Relaxed structures: F-43m CuCl(110) on F-43m ZnS(110)

1 cell of CuCl(110) on 1 of ZnS(110), with [1-10] along [1-10]; the film is strained by +0.8% and +0.8% in the plane and −1.0% along its normal. The learned potential PET-MAD placed the film on the substrate, for up to three pairs of terminations. DFT then relaxed up to 6 Å on each side of the interface, with the rest of the substrate held and the rest of the film rigid, and the same atoms of each slab alone.

The interface (12 Cl, 12 Cu, 10 S and 10 Zn atoms), relaxed in r2SCAN+rVV10:
44
Lattice="3.7975 0 0 0 5.3705 0 0 0 53.76" pbc="T T F"
S 3.796 4.121 6.975
Zn 1.896 3.067 7.54
Zn 0.002 5.366 8.915
S 1.9 1.343 9.017
Zn 1.9 2.696 10.923
S 0.001 4.047 10.874
Zn 0 0 12.793
S 1.899 1.343 12.793
Zn 1.899 2.685 14.692
S 0 4.028 14.692
Zn 0 0 16.591
S 1.899 1.343 16.591
Zn 1.899 2.685 18.49
S 0 4.028 18.49
Zn 3.797 0.003 20.384
S 1.898 1.346 20.386
Zn 1.897 2.685 22.294
S 3.795 4.029 22.286
Zn 3.795 0.126 24.062
S 1.895 1.392 24.205
Cu 1.868 2.746 25.919
Cl 3.782 4.192 26.108
Cu 3.785 0.327 27.871
Cl 1.887 1.622 27.98
Cu 1.892 3.044 29.829
Cl 3.788 4.331 29.779
Cu 3.784 0.316 31.655
Cl 1.882 1.631 31.657
Cu 1.885 3.001 33.52
Cl 3.781 4.316 33.522
Cu 3.784 0.316 35.386
Cl 1.882 1.631 35.387
Cu 1.885 3.001 37.251
Cl 3.781 4.316 37.253
Cu 3.784 0.316 39.116
Cl 1.882 1.631 39.118
Cu 1.885 3.001 40.981
Cl 3.781 4.316 40.983
Cl 1.88 1.425 42.661
Cu 3.776 0.19 43.2
Cl 3.791 3.853 44.672
Cu 1.906 2.158 44.778
Cu 0 0.524 45.734
Cl 1.896 1.262 46.795

The strained slab of F-43m CuCl(110) alone (12 Cl and 12 Cu atoms), relaxed in r2SCAN+rVV10:
24
Lattice="3.7975 0 0 0 5.3705 0 0 0 34.56" pbc="T T F"
Cl 0.043 3.942 6.803
Cu 1.949 3.197 7.861
Cu 0.082 4.825 8.827
Cl 1.935 1.159 8.92
Cu 1.86 2.857 10.395
Cl 3.778 4.107 10.943
Cu 3.779 0.314 12.616
Cl 1.878 1.629 12.618
Cu 1.881 2.999 14.482
Cl 3.776 4.314 14.483
Cu 3.779 0.314 16.347
Cl 1.878 1.629 16.349
Cu 1.881 2.999 18.212
Cl 3.776 4.314 18.214
Cu 3.779 0.314 20.077
Cl 1.878 1.629 20.079
Cu 1.881 2.999 21.943
Cl 3.776 4.314 21.944
Cl 1.875 1.424 23.622
Cu 3.771 0.189 24.162
Cl 3.786 3.852 25.633
Cu 1.902 2.157 25.739
Cu 3.793 0.522 26.696
Cl 1.891 1.26 27.756
